Relaxed point defects in Mg4Se3S (R3m)

Each is one defect in a periodic cell, named by the atoms that it adds and removes. Nearby atoms may have rearranged, and its site needn't be the most stable one. Unless it was free, the lattice is the bulk crystal's, which may come from another functional.

One interstitial Li atom (LiMg28S7Se21, charge -1), relaxed in r2SCAN+rVV10:
57
Lattice="-10.3502 -3.5854 0 -8.2802 7.1708 0 -2.07 -1.1951 -13.5403" pbc="T T T"
Mg -12.415 -4.729 -13.484
Mg -14.466 -1.218 -13.504
Mg -10.329 -1.2 -13.505
Mg -8.23 2.437 -13.496
Mg -6.26 -1.082 -13.436
Mg -16.684 2.362 -13.448
S -12.406 -0.122 -12.888
Mg -12.375 2.397 -12.914
S -14.671 3.69 -12.901
S -10.204 3.686 -12.891
S -10.377 -3.553 -12.773
S -16.514 -0.001 -12.765
S -4.155 0.004 -12.761
S -8.308 0.062 -12.768
Mg -12.404 0.485 -10.471
Mg -14.006 3.327 -10.465
Mg -10.742 3.393 -10.477
Mg -10.335 -3.556 -10.3
Mg -8.205 -0.135 -10.299
Mg -16.711 0.033 -10.295
Mg -4.032 0.167 -10.29
Se -8.082 -2.564 -9.558
Se -12.324 -2.134 -9.531
Se -6.206 1.215 -9.461
Se -8.494 4.766 -9.529
Se -14.644 1.103 -9.326
Se -10.162 1.135 -9.349
Se -12.401 5.008 -9.331
Mg -12.378 -2.35 -6.998
Mg -8.234 -2.416 -7.019
Mg -8.272 4.786 -6.992
Mg -10.283 1.187 -6.854
Mg -6.218 1.222 -6.915
Mg -14.496 1.177 -6.835
Mg -12.383 4.835 -6.838
Se -14.458 -1.237 -5.992
Se -10.29 -1.221 -6.014
Se -6.224 -1.176 -6.008
Se -16.564 2.402 -5.986
Se -12.386 2.4 -5.999
Se -10.291 6.029 -5.992
Se -8.253 2.446 -5.932
Mg -10.317 -1.196 -3.466
Mg -6.272 -1.152 -3.491
Mg -12.344 2.32 -3.46
Mg -4.12 2.361 -3.466
Mg -10.229 5.98 -3.462
Mg -16.546 2.382 -3.444
Mg -8.28 2.453 -3.377
Se -12.412 -0.048 -2.556
Se -10.29 -3.553 -2.522
Se -8.275 0.043 -2.547
Se -4.114 -0.048 -2.534
Se -14.436 3.597 -2.546
Se -6.15 3.582 -2.541
Se -10.362 3.618 -2.397
Li -12.394 4.774 -1.638

One interstitial Li atom (LiMg28S7Se21, atomic moments summing to 0.2 μB), relaxed in r2SCAN+rVV10:
57
Lattice="-10.3502 -3.5854 0 -8.2802 7.1708 0 -2.07 -1.1951 -13.5403" pbc="T T T"
Mg -12.419 -4.733 -13.499
Mg -14.472 -1.205 -13.511
Mg -10.331 -1.195 -13.51
Mg -16.674 2.36 -13.459
Mg -8.243 2.431 -13.503
Mg -6.247 -1.071 -13.449
Mg -12.372 2.393 -13.1
S -14.611 3.665 -12.878
S -10.372 -3.556 -12.769
S -12.406 -0.082 -12.84
S -16.524 0.001 -12.77
S -4.146 0.013 -12.765
S -8.305 0.057 -12.769
S -10.245 3.666 -12.843
Mg -12.408 0.224 -10.406
Mg -14.231 3.459 -10.416
Mg -10.511 3.514 -10.408
Mg -10.333 -3.562 -10.312
Mg -8.241 -0.063 -10.311
Mg -16.632 0.019 -10.31
Mg -4.08 0.099 -10.303
Se -8.139 -2.489 -9.533
Se -12.362 -2.242 -9.49
Se -8.386 4.776 -9.489
Se -14.56 1.152 -9.389
Se -10.256 1.176 -9.402
Se -6.208 1.212 -9.446
Se -12.395 4.905 -9.393
Mg -8.245 -2.403 -6.976
Mg -12.386 -2.364 -6.94
Mg -14.48 1.185 -6.86
Mg -10.302 1.195 -6.872
Mg -6.213 1.223 -6.893
Mg -12.389 4.814 -6.864
Mg -8.257 4.789 -6.937
Se -14.463 -1.216 -5.991
Se -10.301 -1.206 -6.016
Se -6.209 -1.18 -6.022
Se -16.543 2.404 -5.993
Se -12.389 2.4 -6.001
Se -10.306 6.006 -5.996
Se -8.265 2.432 -5.946
Mg -10.319 -1.194 -3.462
Mg -6.273 -1.145 -3.499
Mg -12.35 2.318 -3.464
Mg -4.124 2.377 -3.454
Mg -10.233 5.987 -3.462
Mg -16.532 2.383 -3.446
Mg -8.279 2.443 -3.39
Se -10.285 -3.561 -2.531
Se -12.406 -0.041 -2.548
Se -8.281 0.043 -2.542
Se -4.115 -0.044 -2.535
Se -14.429 3.607 -2.543
Se -6.166 3.588 -2.538
Se -10.359 3.618 -2.386
Li -12.399 4.786 -1.656

One interstitial Li atom (LiMg64S16Se48, charge +1), relaxed in r2SCAN+rVV10:
129
Lattice="-16.5603 0 0 -8.2802 -14.3417 0 -8.2802 4.7806 13.5403" pbc="T T T"
Mg -22.769 -10.758 0.024
Mg -18.63 -10.758 0.024
Mg -14.492 -10.734 0.022
Mg -10.347 -10.734 0.022
Mg -20.699 -7.185 0.032
Mg -16.544 -7.183 0.023
Mg -12.419 -7.17 0.019
Mg -8.295 -7.182 0.022
Mg -14.471 -3.593 0.023
Mg -10.368 -3.593 0.023
Mg -16.549 0.006 0.031
Mg -12.419 0 0.024
Mg -8.289 0.006 0.029
Mg -12.42 -14.233 0.087
Mg -18.539 -3.638 0.089
Mg -6.299 -3.638 0.086
S -22.769 -13.147 0.745
S -18.63 -13.148 0.744
S -20.699 -9.564 0.746
S -16.561 -9.562 0.748
S -12.419 -9.558 0.748
S -8.277 -9.562 0.747
S -14.488 -5.977 0.748
S -10.351 -5.977 0.748
S -12.419 -2.389 0.748
S -4.139 -2.388 0.694
S -14.505 -13.128 0.756
S -10.334 -13.128 0.756
S -18.623 -5.998 0.758
S -6.215 -5.998 0.756
S -16.537 -2.386 0.758
S -8.301 -2.386 0.756
Mg -22.769 -13.147 3.187
Mg -18.63 -13.148 3.187
Mg -14.494 -13.138 3.207
Mg -10.345 -13.138 3.207
Mg -20.699 -9.564 3.189
Mg -16.556 -9.559 3.192
Mg -12.419 -9.559 3.193
Mg -8.283 -9.559 3.191
Mg -18.625 -5.984 3.209
Mg -14.487 -5.977 3.194
Mg -10.351 -5.977 3.194
Mg -6.214 -5.983 3.207
Mg -16.55 -2.391 3.209
Mg -12.419 -2.395 3.193
Mg -8.288 -2.391 3.207
Mg -4.139 -2.388 3.203
Se -24.835 -11.951 4.08
Se -20.699 -11.954 4.076
Se -16.564 -11.951 4.081
Se -12.42 -11.951 4.085
Se -22.768 -8.37 4.08
Se -18.631 -8.371 4.082
Se -14.489 -8.367 4.084
Se -10.349 -8.367 4.084
Se -20.7 -4.776 4.073
Se -16.559 -4.782 4.086
Se -12.419 -4.782 4.085
Se -8.279 -4.781 4.085
Se -18.633 -1.197 4.074
Se -14.486 -1.193 4.083
Se -10.352 -1.193 4.082
Se -6.206 -1.197 4.074
Mg -24.856 -11.955 6.638
Mg -20.698 -11.956 6.63
Mg -16.542 -11.955 6.639
Mg -22.775 -8.35 6.637
Mg -18.623 -8.351 6.639
Mg -14.486 -8.365 6.649
Mg -10.352 -8.365 6.649
Mg -12.419 -4.786 6.649
Mg -14.5 -1.21 6.641
Mg -10.337 -1.21 6.64
Mg -12.419 -11.952 6.651
Mg -20.699 -4.775 6.651
Mg -16.559 -4.781 6.652
Mg -8.278 -4.781 6.651
Mg -18.632 -1.197 6.652
Mg -6.205 -1.197 6.652
Se -26.91 -10.756 7.539
Se -22.771 -10.756 7.504
Se -18.626 -10.756 7.506
Se -14.487 -10.756 7.54
Se -24.841 -7.171 7.539
Se -20.699 -7.175 7.543
Se -16.557 -7.171 7.54
Se -12.419 -7.173 7.54
Se -22.769 -3.585 7.539
Se -18.629 -3.585 7.539
Se -14.489 -3.59 7.541
Se -10.349 -3.59 7.541
Se -20.699 -0.001 7.54
Se -16.554 0.002 7.544
Se -12.418 -0.007 7.509
Se -8.283 0.001 7.545
Mg -22.853 -10.709 10.03
Mg -18.542 -10.708 10.032
Mg -12.418 -0.102 10.037
Mg -26.925 -10.757 10.1
Mg -14.471 -10.757 10.101
Mg -24.846 -7.158 10.099
Mg -16.551 -7.157 10.1
Mg -12.419 -7.173 10.102
Mg -20.699 -7.145 10.097
Mg -22.767 -3.583 10.104
Mg -18.631 -3.583 10.104
Mg -14.498 -3.604 10.101
Mg -10.34 -3.605 10.101
Mg -20.699 -0.002 10.104
Mg -16.578 -0.012 10.098
Mg -8.258 -0.012 10.099
Se -28.978 -9.559 11.001
Se -20.698 -9.604 11.007
Se -24.861 -9.549 11.004
Se -16.534 -9.548 11.006
Se -26.911 -5.982 11.001
Se -22.767 -5.983 10.996
Se -18.63 -5.983 10.996
Se -14.485 -5.981 11.001
Se -24.845 -2.386 10.997
Se -20.699 -2.39 10.994
Se -16.552 -2.385 10.996
Se -12.418 -2.423 11.007
Se -22.777 1.197 10.997
Se -18.621 1.196 10.997
Se -14.449 1.217 11.009
Se -10.387 1.217 11.011
Li -12.417 2.404 11.847
